Relaxed surfaces of Ti4CuN2 (Cmcm)

Miller indices refer to the conventional cell with roughly a = 3.1 Å, b = 10.3 Å, c = 10.8 Å. A slab's termination, or an adsorbate's site, needn't be the most stable one. Unless it was free, the lattice is the bulk crystal's, which may come from another functional.

A (001) slab (2 Cu, 4 N and 8 Ti atoms), relaxed in RPBE with the first 5 atoms held:
14
Lattice="3.0864 0 0 1.5432 5.1863 0 0 0 24.0167" pbc="T T F"
Ti 1.543 0.828 11.218
Cu 1.543 4.005 11.218
Ti 3.086 2.688 12.799
N 1.543 1.386 13.282
Ti 0 0 13.942
Ti 1.543 2.536 7.404
N 3.086 3.784 7.804
Ti 1.543 5.149 8.542
N 1.543 1.363 9.125
Ti 3.086 2.646 9.652
N 3.086 3.782 14.573
Ti 1.543 2.46 15.138
Ti 3.086 4.54 16.457
Cu 3.086 1.58 17.044

A (001) slab (2 Cu, 4 N and 8 Ti atoms), relaxed in RPBE with the first 8 atoms held:
14
Lattice="3.0864 0 0 1.5432 5.1863 0 0 0 24.0167" pbc="T T F"
Ti 1.543 2.536 6.154
N 3.086 3.784 6.554
Ti 1.543 5.149 7.292
N 1.543 1.363 7.875
Ti 3.086 2.646 8.402
Ti 1.543 0.828 9.968
Cu 1.543 4.005 9.968
Ti 3.086 2.688 11.549
N 1.543 1.387 12.03
Ti 1.543 5.17 12.605
N 3.086 3.783 13.313
Ti 1.543 2.453 13.878
Ti 3.086 4.576 15.162
Cu 3.086 1.619 15.807

A (001) slab with H added as an adsorbate (4 Cu, 1 H, 8 N and 16 Ti atoms), relaxed in RPBE with the first 18 atoms held:
29
Lattice="1.5432 5.1863 0 -6.1729 0 0 0 0 24.0167" pbc="T T F"
Cu -3.086 1.58 5.723
Cu 0 1.58 5.723
Ti -3.086 4.54 6.31
Ti 0 4.54 6.31
Ti -4.63 2.46 7.629
Ti -1.543 2.46 7.629
N -3.086 3.782 8.194
N 0 3.782 8.194
Ti -3.086 0 8.824
Ti 0 0 8.824
N -4.63 1.386 9.484
N -1.543 1.386 9.484
Ti -3.086 2.688 9.968
Ti 0 2.688 9.968
Ti -4.63 0.828 11.549
Ti -1.543 0.828 11.549
Cu -4.63 4.005 11.549
Cu -1.543 4.005 11.549
Ti -3.092 2.653 13.137
Ti 0.007 2.658 13.09
N -4.633 1.364 13.634
N -1.539 1.373 13.636
Ti -4.619 5.145 14.236
Ti -1.553 5.134 14.213
N -0.003 3.791 14.938
N -3.082 3.786 14.994
Ti -4.659 2.528 15.353
Ti -1.512 2.524 15.35
H 0.001 1.31 15.974

A (001) slab with H added as an adsorbate (4 Cu, 1 H, 8 N and 16 Ti atoms), relaxed in RPBE with the first 16 atoms held:
29
Lattice="1.5432 5.1863 0 -6.1729 0 0 0 0 24.0167" pbc="T T F"
Ti -4.63 2.536 6.154
Ti -1.543 2.536 6.154
N -3.086 3.784 6.554
N 0 3.784 6.554
Ti -4.63 5.149 7.292
Ti -1.543 5.149 7.292
N -4.63 1.363 7.875
N -1.543 1.363 7.875
Ti -3.086 2.646 8.402
Ti 0 2.646 8.402
Ti -4.63 0.828 9.968
Ti -1.543 0.828 9.968
Cu -4.63 4.005 9.968
Cu -1.543 4.005 9.968
Ti -3.086 2.688 11.549
Ti 0 2.688 11.549
N -4.63 1.382 12.031
N -1.542 1.385 12.025
Ti -4.63 5.165 12.623
Ti -1.542 5.17 12.603
N -3.092 3.783 13.325
N 0.006 3.792 13.324
Ti -4.628 2.454 13.86
Ti -1.545 2.462 13.855
Ti -3.013 4.53 15.199
Ti -0.068 4.56 15.184
Cu 0.012 1.601 15.747
Cu -3.099 1.588 15.811
H -1.539 5.129 16.441
